Relaxed surfaces of LiMg11Zn4Te16 (I-42m)

Miller indices refer to the conventional cell with roughly a = 12.7 Å, c = 12.7 Å. A slab's termination, or an adsorbate's site, needn't be the most stable one. Unless it was free, the lattice is the bulk crystal's, which may come from another functional.

A (110) slab (2 Li, 22 Mg, 32 Te and 8 Zn atoms), relaxed in r2SCAN with the first 32 atoms held:
64
Lattice="11.0302 0 0 -3.7835 10.361 0 0 0 30.2145" pbc="T T F"
Te 2.665 0.002 11.673
Te -0.913 2.504 11.673
Mg 7.327 2.59 11.679
Zn 3.604 5.153 11.672
Te 6.288 5.182 11.686
Te 2.711 7.684 11.686
Mg -0.08 7.771 11.679
Zn 7.228 10.334 11.687
Te 2.736 3.912 13.881
Mg 7.284 6.515 13.937
Mg 3.622 9.077 13.937
Te 6.392 9.139 13.883
Mg 3.647 1.269 13.964
Te 6.445 1.341 14.016
Mg -0.059 3.861 13.964
Te -0.951 6.514 14.016
Li 0 0 16.199
Te 9.987 2.549 16.199
Zn 7.352 2.613 16.199
Te 6.41 5.121 16.199
Mg 3.623 5.18 16.199
Zn -0.067 7.802 16.199
Te 2.611 7.778 16.199
Te -1.031 10.255 16.199
Mg 3.647 1.269 18.433
Te 6.445 1.341 18.382
Mg -0.059 3.861 18.433
Te -0.951 6.514 18.382
Te 2.736 3.912 18.517
Mg 7.284 6.515 18.46
Mg 3.622 9.077 18.46
Te 6.392 9.139 18.515
Te 2.842 0.056 6.967
Te -0.922 2.689 6.967
Te 6.366 4.956 7.111
Te 2.472 7.68 7.111
Li 3.673 5.251 7.235
Mg 0.232 0.331 7.69
Zn 7.674 2.866 7.753
Zn 0.059 8.191 7.753
Mg 3.632 1.303 9.336
Mg -0.022 3.859 9.336
Mg 7.189 6.39 9.321
Mg 3.537 8.944 9.321
Te 6.444 1.247 9.399
Te -1.039 6.481 9.399
Te 2.759 3.945 9.486
Te 6.322 9.039 9.509
Te 10.101 2.477 20.701
Te 6.277 5.162 20.694
Te 2.696 7.667 20.694
Te -1.138 10.338 20.701
Mg 7.3 2.551 20.793
Zn 3.59 5.132 20.771
Mg -0.108 7.732 20.793
Zn 7.189 10.279 20.777
Mg 3.885 1.665 22.462
Mg 0.232 4.22 22.462
Mg 7.497 6.86 22.468
Mg 3.872 9.395 22.468
Te 2.875 4.111 23.087
Te 6.505 9.301 23.128
Te 6.484 1.377 23.169
Te -0.931 6.563 23.169

A (110) slab (2 Li, 22 Mg, 32 Te and 8 Zn atoms), relaxed in r2SCAN with the first 32 atoms held:
64
Lattice="11.0302 0 0 -3.7835 10.361 0 0 0 30.2036" pbc="T T F"
Mg 0 0 11.687
Zn 7.34 2.622 11.687
Te 10.018 2.597 11.687
Te 6.376 5.075 11.687
Li 3.623 5.18 11.687
Te 2.58 7.73 11.687
Zn -0.055 7.794 11.687
Te -0.997 10.301 11.687
Mg 3.66 1.335 13.948
Te 6.456 1.334 13.87
Mg -0.002 3.896 13.948
Mg 7.27 6.449 13.921
Te -0.962 6.522 13.87
Mg 3.564 9.041 13.921
Te 2.769 3.959 14.003
Te 6.359 9.092 14.005
Te 2.665 0.002 16.2
Te -0.913 2.504 16.2
Mg 7.327 2.59 16.206
Zn 3.604 5.153 16.199
Te 6.288 5.182 16.213
Te 2.711 7.684 16.213
Mg -0.08 7.771 16.206
Zn 7.228 10.334 16.214
Te 2.736 3.912 18.408
Te 6.392 9.139 18.409
Mg 3.647 1.269 18.491
Te 6.445 1.341 18.543
Mg -0.059 3.861 18.491
Te -0.951 6.514 18.543
Mg 7.284 6.515 18.464
Mg 3.622 9.077 18.464
Te 2.707 0.073 6.984
Te -0.86 2.568 6.984
Te 6.303 5.238 7.014
Te 2.758 7.717 7.014
Mg 7.549 2.896 7.694
Mg 0.131 8.084 7.694
Zn 0.256 0.367 7.75
Zn 3.843 5.495 7.797
Mg 3.615 1.275 9.325
Mg -0.042 3.833 9.325
Mg 7.224 6.403 9.367
Mg 3.537 8.982 9.367
Te 6.341 9.066 9.396
Te 2.723 3.893 9.478
Te 6.411 1.266 9.563
Te -1.01 6.456 9.563
Te 9.984 2.504 20.7
Te 6.404 5.099 20.7
Te 2.593 7.765 20.7
Te -1.072 10.237 20.7
Zn 7.333 2.572 20.796
Mg 3.601 5.148 20.808
Zn -0.099 7.77 20.796
Li 7.192 10.283 20.88
Mg 3.926 1.593 22.436
Mg 0.149 4.234 22.436
Mg 7.584 6.841 22.475
Mg 3.825 9.471 22.475
Te 6.566 1.546 23.091
Te 2.757 3.942 23.147
Te -0.8 6.698 23.091
Te 6.373 9.112 23.237

A (101) slab (2 Li, 22 Mg, 32 Te and 8 Zn atoms), relaxed in r2SCAN with the first 32 atoms held:
64
Lattice="11.0302 0 0 3.6233 10.4181 0 0 0 30.1425" pbc="T T F"
Te 10.336 1.516 11.639
Mg 3.821 6.658 11.639
Zn 7.5 9.26 11.647
Mg 7.565 1.437 11.666
Te 2.825 4.041 11.676
Zn 11.171 4.015 11.694
Te 6.616 6.725 11.679
Te 10.178 9.247 11.668
Te 2.993 0.095 13.85
Mg 0.197 0.164 13.888
Mg 3.864 2.747 13.922
Te 10.303 5.314 13.87
Mg 11.19 7.956 13.922
Te 6.654 2.698 13.993
Mg 7.508 5.361 13.955
Te 2.947 7.926 13.974
Zn 3.889 6.679 16.149
Zn 7.548 1.452 16.196
Te 10.232 1.454 16.164
Mg 11.214 4.072 16.204
Te 2.982 4.153 16.167
Te 6.523 6.647 16.205
Mg 7.508 9.238 16.178
Te 10.303 9.336 16.175
Te 6.713 2.763 18.324
Te 2.982 7.941 18.338
Mg 0.24 0.171 18.416
Mg 3.942 2.779 18.406
Li 7.567 5.38 18.416
Mg 11.214 7.949 18.426
Te 3.031 0.134 18.494
Te 10.319 5.327 18.508
Te 10.14 1.421 6.984
Te 2.994 4.014 6.997
Te 6.501 6.542 7.016
Te 10.275 9.255 7.01
Zn 7.731 1.064 7.734
Mg 11.395 3.718 7.688
Mg 7.654 8.92 7.741
Zn 4.037 6.244 7.786
Li 0.095 0.194 9.239
Mg 3.766 2.733 9.343
Mg 7.459 5.371 9.339
Mg 11.175 7.996 9.324
Te 6.574 2.714 9.404
Te 2.932 7.964 9.364
Te 2.843 0.115 9.576
Te 10.252 5.354 9.563
Te 2.904 4.105 20.643
Te 6.662 6.815 20.569
Mg 7.57 1.532 20.702
Te 10.382 1.58 20.656
Zn 11.241 4.142 20.703
Mg 3.888 6.737 20.748
Te 10.207 9.316 20.652
Zn 7.51 9.314 20.756
Mg 7.866 5.088 22.298
Mg 4.148 2.409 22.395
Mg 11.472 7.62 22.396
Mg 4.171 10.259 22.408
Te 10.494 5.163 23.013
Te 6.75 2.732 23.064
Te 3.035 7.906 23.117
Te 6.805 10.379 23.059

A (312) slab (3 Li, 33 Mg, 48 Te and 12 Zn atoms), relaxed in r2SCAN with the first 32 atoms held:
96
Lattice="11.0302 0 0 3.4631 27.499 0 0 0 23.8379" pbc="T T F"
Te 6.52 5.5 10.595
Te 2.769 19.287 10.566
Mg 11.028 19.275 10.648
Mg 3.724 5.517 10.692
Mg 7.405 12.403 10.651
Te 10.176 12.486 10.651
Mg 3.564 26.108 10.654
Te 6.359 26.201 10.683
Zn 3.765 1.09 11.531
Te 6.449 1.102 11.502
Te 10.194 7.935 11.547
Mg 7.407 7.98 11.508
Zn 11.011 14.83 11.52
Te 2.665 14.86 11.512
Li 3.623 21.73 11.508
Te 6.376 21.65 11.578
Te 2.833 10.42 12.276
Mg 11.067 10.473 12.334
Mg 3.66 17.345 12.332
Te 10.069 24.175 12.271
Mg 7.431 3.564 12.396
Te 10.229 3.652 12.387
Te 6.456 17.396 12.392
Mg 7.27 24.155 12.358
Te 2.74 5.997 13.238
Zn 11.135 6.045 13.196
Mg 3.703 12.903 13.211
Zn 7.34 19.801 13.19
Te 10.018 19.783 13.206
Mg 10.95 26.653 13.211
Te 6.494 12.834 13.263
Te 13.741 26.592 13.272
Te 6.921 2.614 7.182
Te 2.964 16.298 7.162
Te 6.641 23.095 7.194
Te 11.327 9.941 7.313
Te 10.415 5.141 7.912
Te 2.671 11.357 7.894
Te 6.629 18.715 7.931
Te 10.408 25.502 7.951
Li 11.25 12.658 8.162
Zn 8.033 4.519 8.475
Zn 4.237 18.202 8.454
Mg 7.821 25.179 8.467
Te 3.258 7.374 8.738
Mg 7.834 0.455 8.815
Te 10.531 0.568 8.843
Te 6.536 14.176 8.78
Te 10.361 21.177 8.815
Mg 3.852 14.345 8.89
Mg 11.585 7.335 9.022
Mg 7.634 21.138 8.957
Mg 5.089 23.299 9.296
Mg 5.513 2.896 9.395
Mg 9.449 9.979 9.427
Mg 12.724 16.875 9.416
Te 6.737 9.877 9.612
Mg 11.057 3.07 9.74
Mg 7.187 16.718 9.74
Zn 10.862 23.594 9.703
Zn 3.367 9.665 9.841
Te 2.885 2.967 9.852
Te 10.084 16.654 9.879
Te 13.61 23.642 9.996
Te 2.856 1.578 13.967
Te 10.06 15.247 13.996
Te 6.478 8.423 14.111
Te 13.715 22.173 14.111
Mg 11.103 1.638 14.243
Mg 3.578 8.455 14.256
Zn 7.569 10.744 14.275
Mg 7.211 15.437 14.293
Mg 10.9 22.358 14.258
Zn 3.766 24.477 14.255
Mg 11.182 17.697 14.421
Li 3.739 3.987 14.712
Te 6.436 3.968 14.987
Te 10.07 10.866 14.966
Te 2.811 17.727 15.014
Te 6.258 24.64 14.992
Mg 7.844 6.267 15.234
Mg 4.137 20.186 15.202
Mg 7.628 27.061 15.169
Mg 11.424 13.266 15.262
Te 10.455 6.231 15.755
Te 6.732 19.947 15.768
Zn 7.83 1.916 15.901
Te 2.993 13.253 15.867
Te 10.227 27.041 15.874
Zn 4.128 15.57 15.968
Mg 7.691 22.475 16.024
Mg 11.527 8.684 16.074
Te 10.174 2.189 16.741
Te 2.961 9.267 16.734
Te 6.445 15.825 16.832
Te 10.161 22.996 16.774

A (321) slab (3 Li, 33 Mg, 48 Te and 12 Zn atoms), relaxed in r2SCAN with the first 32 atoms held:
96
Lattice="11.0302 0 0 -3.9437 27.4342 0 0 0 23.7444" pbc="T T F"
Mg 7.405 5.488 10.586
Te 10.176 5.566 10.617
Zn 3.604 12.313 10.604
Te 6.288 12.336 10.582
Mg -0.123 19.232 10.574
Te 2.672 19.256 10.648
Te -1.204 26.014 10.602
Zn 7.192 26.075 10.581
Te 2.833 3.043 11.357
Mg 0.037 3.07 11.43
Mg 7.327 9.891 11.442
Te 6.359 16.755 11.378
Li -0.16 23.608 11.442
Te -0.913 9.811 11.476
Mg 3.564 16.734 11.474
Te 2.592 23.508 11.477
Mg 3.724 0.555 12.279
Te 6.52 0.631 12.341
Zn -0.019 7.417 12.297
Te 2.665 7.449 12.301
Mg 7.27 14.287 12.328
Zn 3.556 21.192 12.285
Te 6.234 21.169 12.293
Te -0.962 14.372 12.352
Mg 3.703 4.999 13.148
Mg -0.002 11.868 13.143
Te 2.769 11.909 13.071
Mg 7.247 18.716 13.148
Mg 3.487 25.542 13.133
Te 6.285 25.593 13.061
Te 6.494 4.916 13.171
Te -0.997 18.66 13.168
Te -0.745 8.487 6.937
Te 3.099 1.588 7.037
Te 6.639 15.376 7.022
Te 2.825 22.18 7.015
Te 6.551 19.667 7.775
Te -0.657 12.829 7.901
Te 2.885 26.516 7.884
Te 2.82 5.78 8.037
Li 0.164 6.186 8.108
Zn 4.232 3.613 8.283
Zn 8.308 8.173 8.285
Mg 7.803 13.251 8.275
Mg 3.965 20.06 8.345
Mg 0.313 26.904 8.312
Zn 7.704 17.39 8.375
Zn 0.803 21.911 8.363
Te 6.766 3.648 8.651
Te -0.772 17.371 8.672
Mg 0.178 10.372 8.84
Te 2.94 10.534 8.785
Te 6.501 24.268 8.807
Mg 3.757 24.138 8.965
Mg 1.823 1.222 9.348
Mg 5.328 15.074 9.299
Mg 7.351 1.142 9.635
Mg 3.412 7.964 9.592
Mg 7.088 21.703 9.586
Mg -0.139 14.879 9.665
Te 10.201 1.02 9.805
Te 6.334 7.935 9.79
Te 2.717 14.714 9.775
Te -1.115 21.699 9.887
Te 10.044 2.635 14.048
Te 2.587 16.258 14.041
Te -1.105 23.254 14.041
Zn 7.282 2.464 14.128
Mg 3.534 9.457 14.098
Te 6.424 9.548 14.087
Zn -0.086 16.238 14.098
Mg 7.107 23.113 14.172
Mg 0.263 0.252 14.339
Mg 7.572 7.098 14.328
Mg 0.099 20.864 14.275
Li 3.617 13.855 14.658
Te -0.811 7.061 14.906
Te 6.32 13.748 14.933
Te 2.744 20.73 14.861
Te 2.904 0.032 14.99
Zn 7.72 11.594 15.07
Mg 3.984 18.272 15.132
Zn 0.251 25.14 15.067
Mg 0.468 4.636 15.159
Te -0.897 11.742 15.841
Te 6.573 18.397 15.847
Te 2.641 25.42 15.839
Mg 4.215 2.289 15.947
Te 3.04 4.735 15.863
Mg 7.716 15.918 15.878
Mg 0.389 9.324 16.001
Mg 3.877 22.986 16
Te -0.728 15.542 16.513
Te 6.786 1.995 16.596
Te 2.912 9.007 16.716
Te 6.395 22.729 16.77
